Relaxed structures: Im-3 IrAs3(100) on Fd-3m Si(100)

1 cell of IrAs3(100) on 5 of Si(100), with [010] along [01-3]; the film is strained by +1.1% and +1.1% in the plane and −0.4% along its normal. The learned potential PET-MAD placed the film on the substrate, for up to three pairs of terminations. DFT then relaxed up to 6 Å on each side of the interface, with the rest of the substrate held and the rest of the film rigid, and the same atoms of each slab alone.

The strained slab of Im-3 IrAs3(100) alone (72 As and 24 Ir atoms), relaxed in r2SCAN+rVV10:
96
Lattice="3.8403 7.6806 0 -7.6806 3.8403 0 0 0 38.4" pbc="T T F"
As 0.178 4.618 6.54
As -5.483 7.454 6.539
As -0.251 8.178 7.879
As -2.386 9.247 7.869
As -3.761 3.821 8.089
As -2.733 5.878 8.322
Ir -0.372 5.832 8.649
Ir -4.186 7.74 8.65
Ir -2.34 1.973 8.733
Ir -6.092 3.85 8.733
As -0.531 3.511 9.437
As 1.968 5.68 9.427
As -5.947 6.22 9.437
As 3.07 7.883 9.428
As -0.774 7.028 10.758
As -2.99 8.135 10.758
As 0.384 9.322 10.768
As -1.848 10.438 10.767
As -0.541 3.552 11.937
As -5.908 6.236 11.937
As 1.974 5.691 12.024
As 3.087 7.914 12.021
Ir -2.265 2.011 12.853
Ir -6.105 3.933 12.852
Ir -0.345 5.852 12.852
Ir -4.186 7.773 12.854
As -3.78 3.776 13.669
As -2.672 6.006 13.669
As -0.137 8.148 13.732
As -2.473 9.316 13.731
As -1.079 2.354 14.969
As 0.076 4.689 14.968
As -6.531 5.097 14.968
As -5.377 7.43 14.969
As -0.139 8.149 16.204
As -2.475 9.317 16.203
As -3.78 3.776 16.266
As -2.671 6.006 16.267
Ir -2.266 2.013 17.084
Ir -6.105 3.932 17.082
Ir -0.344 5.853 17.081
Ir -4.185 7.771 17.083
As 1.981 5.696 17.898
As 3.088 7.927 17.898
As -0.553 3.556 17.961
As -5.898 6.228 17.962
As -0.771 7.017 19.197
As -2.999 8.114 19.199
As 0.384 9.35 19.199
As -1.844 10.449 19.198
As -0.555 3.557 20.433
As -5.899 6.229 20.433
As 1.98 5.697 20.496
As 3.089 7.926 20.497
Ir -2.265 2.011 21.312
Ir -6.105 3.933 21.311
Ir -0.345 5.852 21.312
Ir -4.186 7.773 21.314
As -3.78 3.776 22.128
As -2.672 6.006 22.128
As -0.137 8.148 22.192
As -2.473 9.316 22.191
As -1.079 2.354 23.428
As 0.076 4.689 23.428
As -6.531 5.097 23.427
As -5.377 7.43 23.428
As -3.78 3.776 24.725
As -2.671 6.006 24.727
As -0.139 8.149 24.663
As -2.475 9.317 24.663
Ir -2.266 2.013 25.544
Ir -6.105 3.932 25.542
Ir -0.344 5.853 25.541
Ir -4.185 7.771 25.542
As -0.546 3.549 26.448
As 1.981 5.696 26.358
As -5.909 6.228 26.449
As 3.088 7.927 26.358
As -0.755 7.038 27.615
As -2.99 8.152 27.616
As 0.38 9.337 27.626
As -1.843 10.444 27.626
As -0.519 3.55 28.947
As -5.928 6.253 28.947
As 1.981 5.708 28.957
As 3.088 7.924 28.952
Ir -0.378 5.916 29.639
Ir -4.118 7.784 29.637
Ir -2.288 2.002 29.748
Ir -6.106 3.911 29.747
As -3.743 3.865 30.126
As -2.71 5.929 30.185
As -0.239 8.182 30.514
As -2.394 9.257 30.518
As -1.02 2.239 31.893
As -6.697 5.074 31.881
